Relaxed structures from a DFT study of the reaction Si4H10(g) → Si2H5* + Si2H5* (dissociative adsorption) at two bonded surface atoms (bare Si and bare Si) on otherwise H-covered Si(110)

They can include metastable forms and reference structures, such as a clean host or a free molecule. Learned potentials proposed many of the starting structures, and made any amorphous part.

A slab (H32Si64), relaxed in r2SCAN+rVV10 with the first 24 atoms held:
96
Lattice="11.5311 0 0 0 10.8716 0 0 0 27.5" pbc="T T F"
H 0 0.499 6
H 3.844 0.499 6
H 7.687 0.499 6
H 1.922 3.578 6
H 5.766 3.578 6
H 9.609 3.578 6
H 0 5.934 6
H 3.844 5.934 6
H 7.687 5.934 6
H 1.922 9.014 6
H 5.766 9.014 6
H 9.609 9.014 6
Si 0 1.359 7.217
Si 3.844 1.359 7.217
Si 7.687 1.359 7.217
Si 1.922 2.718 7.217
Si 5.766 2.718 7.217
Si 9.609 2.718 7.217
Si 0 6.795 7.217
Si 3.844 6.795 7.217
Si 7.687 6.795 7.217
Si 1.922 8.154 7.217
Si 5.766 8.154 7.217
Si 9.609 8.154 7.217
Si 3.843 0.004 9.136
Si 1.922 4.074 9.13
Si 5.765 4.08 9.131
Si 9.612 4.078 9.13
Si 0.004 5.437 9.133
Si 3.84 5.435 9.127
Si 7.689 5.434 9.129
Si 1.923 9.516 9.129
Si 5.762 9.516 9.127
Si 9.609 9.514 9.13
Si 0 10.87 9.129
Si 7.686 10.87 9.128
Si 0.005 1.353 11.05
Si 7.687 1.358 11.047
Si 1.927 2.713 11.045
Si 5.756 2.704 11.045
Si 9.614 2.711 11.043
Si 3.838 6.804 11.036
Si 7.683 6.799 11.043
Si 5.761 8.159 11.046
Si 9.611 8.152 11.048
Si 3.839 1.34 11.077
Si 0.006 6.799 11.053
Si 1.923 8.17 11.056
Si 3.815 5.44 12.946
Si 0.008 0.005 12.979
Si 1.918 4.051 12.973
Si 5.751 4.109 12.955
Si 9.615 4.075 12.955
Si 0.009 5.429 12.966
Si 7.698 5.431 12.956
Si 1.945 9.534 12.98
Si 5.75 9.513 12.967
Si 9.623 9.511 12.968
Si 7.687 10.852 12.954
Si 3.862 0.048 13.051
Si 5.604 2.466 14.623
Si 0.015 1.388 14.881
Si 7.674 1.376 14.856
Si 1.999 2.659 14.862
Si 9.606 2.718 14.869
Si 0.007 6.797 14.876
Si 3.835 6.805 14.854
Si 7.698 6.793 14.862
Si 5.771 8.127 14.866
Si 9.616 8.14 14.876
Si 1.919 8.154 14.883
Si 3.792 1.132 15.173
H 1.942 3.577 16.047
H 5.574 3.694 15.98
H 3.823 5.897 16.047
H 7.628 0.511 16.073
H 11.521 0.507 16.091
H 9.582 3.594 16.081
H 0.006 5.929 16.094
H 7.715 5.895 16.061
H 1.919 9.004 16.112
H 5.781 8.991 16.08
H 9.602 9.009 16.094
Si 5.773 3.618 17.529
H 7.204 3.234 17.658
H 5.901 6.876 17.689
H 6.124 10.514 17.737
H 3.797 9.865 18.035
H 2.929 2.392 18.088
Si 5.367 5.735 18.467
Si 4.899 10.714 18.545
Si 4.307 2.106 18.559
H 3.906 5.889 18.672
H 6.038 5.685 19.794
H 5.207 10.308 19.946
H 4.39 2.624 19.963

A slab (H32Si64), relaxed in r2SCAN+rVV10 with the first 24 atoms held:
96
Lattice="11.5311 0 0 0 10.8716 0 0 0 27.5" pbc="T T F"
H 0 0.499 6
H 3.844 0.499 6
H 7.687 0.499 6
H 1.922 3.578 6
H 5.766 3.578 6
H 9.609 3.578 6
H 0 5.934 6
H 3.844 5.934 6
H 7.687 5.934 6
H 1.922 9.014 6
H 5.766 9.014 6
H 9.609 9.014 6
Si 0 1.359 7.217
Si 3.844 1.359 7.217
Si 7.687 1.359 7.217
Si 1.922 2.718 7.217
Si 5.766 2.718 7.217
Si 9.609 2.718 7.217
Si 0 6.795 7.217
Si 3.844 6.795 7.217
Si 7.687 6.795 7.217
Si 1.922 8.154 7.217
Si 5.766 8.154 7.217
Si 9.609 8.154 7.217
Si 0.001 -0.001 9.129
Si 3.843 0.006 9.139
Si 1.923 4.073 9.129
Si 5.763 4.079 9.132
Si 9.611 4.081 9.128
Si 0.005 5.435 9.13
Si 3.841 5.435 9.13
Si 7.686 5.434 9.129
Si 1.924 9.515 9.129
Si 5.76 9.514 9.13
Si 9.609 9.514 9.129
Si 7.684 10.868 9.123
Si 0.004 1.359 11.046
Si 7.687 1.362 11.034
Si 1.928 2.717 11.048
Si 9.612 2.716 11.042
Si 0.009 6.795 11.049
Si 3.839 6.797 11.047
Si 7.679 6.798 11.043
Si 9.612 8.142 11.039
Si 3.839 1.343 11.079
Si 5.755 2.709 11.052
Si 1.926 8.167 11.055
Si 5.757 8.158 11.053
Si 7.694 10.838 12.92
Si 1.917 4.055 12.979
Si 5.754 4.107 12.971
Si 9.612 4.08 12.958
Si 0.007 5.431 12.965
Si 3.818 5.443 12.971
Si 7.694 5.439 12.963
Si 1.943 9.537 12.973
Si 5.747 9.521 12.971
Si 9.625 9.498 12.954
Si 0.003 10.87 12.964
Si 3.856 0.056 13.057
Si 5.636 2.454 14.639
Si 7.698 1.338 14.819
Si 0.008 1.37 14.869
Si 1.976 2.655 14.863
Si 9.606 2.708 14.86
Si 0.004 6.799 14.873
Si 3.836 6.83 14.872
Si 7.688 6.809 14.865
Si 9.615 8.143 14.874
Si 1.91 8.163 14.876
Si 5.769 8.157 14.886
Si 3.786 1.15 15.176
H 7.682 0.45 16.018
H 5.962 3.518 16.017
H 11.509 0.487 16.077
H 1.863 3.561 16.051
H 9.566 3.564 16.087
H 0.004 5.932 16.092
H 7.701 5.906 16.061
H 3.835 5.959 16.087
H 1.895 9.02 16.1
H 5.776 9.019 16.109
H 9.609 9.021 16.085
H 3.866 3.896 17.108
Si 5.248 3.466 17.42
H 6.176 0.422 17.684
H 2.984 10.048 18.008
H 2.11 1.45 18.051
H 6.074 6.495 18.076
Si 5.272 1.34 18.414
Si 3.095 0.511 18.64
H 7.831 4.896 18.616
Si 6.37 5.147 18.617
H 5.882 1.581 19.758
H 5.857 5.05 20.009
H 2.784 0.372 20.092

A slab (H32Si64), relaxed in r2SCAN+rVV10 with the first 24 atoms held:
96
Lattice="11.5311 0 0 0 10.8716 0 0 0 27.5" pbc="T T F"
H 0 0.499 6
H 3.844 0.499 6
H 7.687 0.499 6
H 1.922 3.578 6
H 5.766 3.578 6
H 9.609 3.578 6
H 0 5.934 6
H 3.844 5.934 6
H 7.687 5.934 6
H 1.922 9.014 6
H 5.766 9.014 6
H 9.609 9.014 6
Si 0 1.359 7.217
Si 3.844 1.359 7.217
Si 7.687 1.359 7.217
Si 1.922 2.718 7.217
Si 5.766 2.718 7.217
Si 9.609 2.718 7.217
Si 0 6.795 7.217
Si 3.844 6.795 7.217
Si 7.687 6.795 7.217
Si 1.922 8.154 7.217
Si 5.766 8.154 7.217
Si 9.609 8.154 7.217
Si 0 -0.001 9.13
Si 3.843 0.004 9.136
Si 1.922 4.074 9.13
Si 5.765 4.081 9.13
Si 9.612 4.078 9.13
Si 0.004 5.437 9.133
Si 3.841 5.435 9.128
Si 7.689 5.434 9.129
Si 1.923 9.516 9.129
Si 5.762 9.516 9.127
Si 9.61 9.514 9.13
Si 7.686 10.87 9.128
Si 7.688 1.358 11.047
Si 1.928 2.714 11.046
Si 5.756 2.705 11.044
Si 9.614 2.711 11.043
Si 3.838 6.805 11.037
Si 7.684 6.8 11.041
Si 5.762 8.159 11.045
Si 9.612 8.153 11.048
Si 3.84 1.34 11.076
Si 0.006 1.354 11.05
Si 0.006 6.798 11.053
Si 1.923 8.17 11.057
Si 3.816 5.443 12.949
Si 0.009 0.006 12.979
Si 3.861 0.046 13.05
Si 1.92 4.051 12.976
Si 5.751 4.11 12.952
Si 9.615 4.074 12.956
Si 0.009 5.429 12.967
Si 7.699 5.431 12.953
Si 1.944 9.533 12.98
Si 5.751 9.513 12.967
Si 9.623 9.512 12.968
Si 7.687 10.852 12.954
Si 5.605 2.469 14.622
Si 0.016 1.387 14.883
Si 7.675 1.375 14.857
Si 2.002 2.656 14.864
Si 9.606 2.718 14.87
Si 0.007 6.797 14.877
Si 3.838 6.809 14.859
Si 7.701 6.792 14.859
Si 5.776 8.129 14.867
Si 9.617 8.141 14.876
Si 1.919 8.155 14.885
Si 3.796 1.131 15.17
H 5.571 3.706 15.963
H 7.62 0.512 16.075
H 11.522 0.505 16.091
H 1.948 3.571 16.051
H 9.583 3.594 16.082
H 0.003 5.93 16.096
H 3.827 5.902 16.052
H 7.721 5.891 16.056
H 1.914 9.007 16.113
H 5.792 8.996 16.08
H 9.603 9.009 16.094
Si 5.789 3.592 17.508
H 7.221 3.206 17.616
H 5.933 6.845 17.703
H 6.192 10.466 17.883
H 3.842 9.842 17.964
H 2.95 2.373 18.116
Si 5.396 5.7 18.473
Si 4.337 2.078 18.553
Si 4.901 10.677 18.578
H 3.937 5.861 18.684
H 6.07 5.633 19.797
H 4.46 2.608 19.951
H 5.076 10.261 19.999
